Relaxed surfaces of ZrH2 (I4/mmm)

Miller indices refer to the conventional cell with roughly a = 3.5 Å, c = 4.4 Å. A slab's termination, or an adsorbate's site, needn't be the most stable one. Unless it was free, the lattice is the bulk crystal's, which may come from another functional.

A (101) slab (6 H and 3 Zr atoms), relaxed in RPBE:
9
Lattice="3.3553 0 0 1.4764 3.013 0 0 0 21.9396" pbc="T T F"
H 0.084 0.052 7.375
Zr 1.721 1.073 8.251
H 3.421 2.133 8.862
H 2.042 1.273 10.25
Zr 3.758 2.343 10.97
H 0.642 0.4 11.689
H 4.095 2.554 13.078
Zr 0.963 0.601 13.689
H 2.6 1.622 14.564

A (101) slab with H added as an adsorbate (19 H and 9 Zr atoms), relaxed in RPBE with the first 15 atoms held:
28
Lattice="4.8316 3.013 0 -0.4025 6.026 0 0 0 21.9396" pbc="T T F"
H 0.084 0.052 6.125
H 1.56 3.065 6.125
H 3.036 6.078 6.125
Zr 1.721 1.073 7.001
Zr -0.158 4.086 7.001
Zr 3.197 4.086 7.001
H 0.065 2.133 7.612
H 3.421 2.133 7.612
H 1.542 5.146 7.612
H 2.042 1.273 9
H 0.163 4.286 9
H 3.518 4.286 9
Zr 0.403 2.343 9.72
Zr 3.758 2.343 9.72
Zr 1.879 5.356 9.72
H 0.618 0.385 10.477
H 2.089 3.391 10.469
H 3.562 6.41 10.469
H 3.952 2.464 11.678
H 0.634 2.479 11.848
H 2.103 5.505 11.848
Zr 0.769 0.48 12.522
Zr 2.363 3.534 12.497
Zr 3.811 6.593 12.498
H 2.377 1.482 13.254
H 0.71 4.497 13.308
H 3.948 4.685 13.307
H 4.072 2.54 13.55

A (101) slab with N added as an adsorbate (18 H, 1 N and 9 Zr atoms), relaxed in RPBE with the first 15 atoms held:
28
Lattice="4.8316 3.013 0 -0.4025 6.026 0 0 0 21.9396" pbc="T T F"
H 0.084 0.052 6.125
H 1.56 3.065 6.125
H 3.036 6.078 6.125
Zr 1.721 1.073 7.001
Zr -0.158 4.086 7.001
Zr 3.197 4.086 7.001
H 0.065 2.133 7.612
H 3.421 2.133 7.612
H 1.542 5.146 7.612
H 2.042 1.273 9
H 0.163 4.286 9
H 3.518 4.286 9
Zr 0.403 2.343 9.72
Zr 3.758 2.343 9.72
Zr 1.879 5.356 9.72
H 0.578 0.363 10.485
H 2.058 3.376 10.458
H 3.533 6.385 10.485
H 0.446 2.37 11.585
H 1.965 5.42 11.841
H 3.45 8.419 11.841
Zr 2.033 3.36 12.6
Zr 0.638 0.607 12.651
Zr 3.778 6.332 12.651
H 0.381 4.739 13.322
H 2.142 7.296 13.322
H 3.55 4.306 13.354
N 0.55 2.435 13.654

A (101) slab with N added as an adsorbate (18 H, 1 N and 9 Zr atoms), relaxed in RPBE with the first 15 atoms held:
28
Lattice="4.8316 3.013 0 -0.4025 6.026 0 0 0 21.9396" pbc="T T F"
H 0.084 0.052 6.125
H 1.56 3.065 6.125
H 3.036 6.078 6.125
Zr 1.721 1.073 7.001
Zr -0.158 4.086 7.001
Zr 3.197 4.086 7.001
H 0.065 2.133 7.612
H 3.421 2.133 7.612
H 1.542 5.146 7.612
H 2.042 1.273 9
H 0.163 4.286 9
H 3.518 4.286 9
Zr 0.403 2.343 9.72
Zr 3.758 2.343 9.72
Zr 1.879 5.356 9.72
H 2.103 3.404 10.434
H 0.619 0.389 10.456
H 3.574 6.411 10.456
H 0.686 2.521 11.792
H 2.127 5.529 11.818
H 3.618 8.518 11.818
Zr 2.392 3.586 12.448
Zr 0.82 0.589 12.487
Zr 3.841 6.505 12.486
H 0.632 4.596 13.345
H 2.123 7.587 13.344
N 3.987 4.579 13.606
H 3.997 4.587 14.633

A (101) slab (18 H and 9 Zr atoms), relaxed in RPBE with the first 15 atoms held:
27
Lattice="4.8316 3.013 0 -0.4025 6.026 0 0 0 21.9396" pbc="T T F"
H 0.084 0.052 6.125
H 1.56 3.065 6.125
H 3.036 6.078 6.125
Zr 1.721 1.073 7.001
Zr -0.158 4.086 7.001
Zr 3.197 4.086 7.001
H 0.065 2.133 7.612
H 3.421 2.133 7.612
H 1.542 5.146 7.612
H 2.042 1.273 9
H 0.163 4.286 9
H 3.518 4.286 9
Zr 0.403 2.343 9.72
Zr 3.758 2.343 9.72
Zr 1.879 5.356 9.72
H 0.643 0.401 10.441
H 2.119 3.414 10.441
H 3.595 6.427 10.441
H 0.743 2.556 11.829
H 4.098 2.556 11.829
H 2.219 5.569 11.829
Zr 0.967 0.603 12.438
Zr 2.443 3.616 12.438
Zr 3.919 6.629 12.438
H 2.603 1.623 13.313
H 0.724 4.636 13.313
H 4.079 4.636 13.313
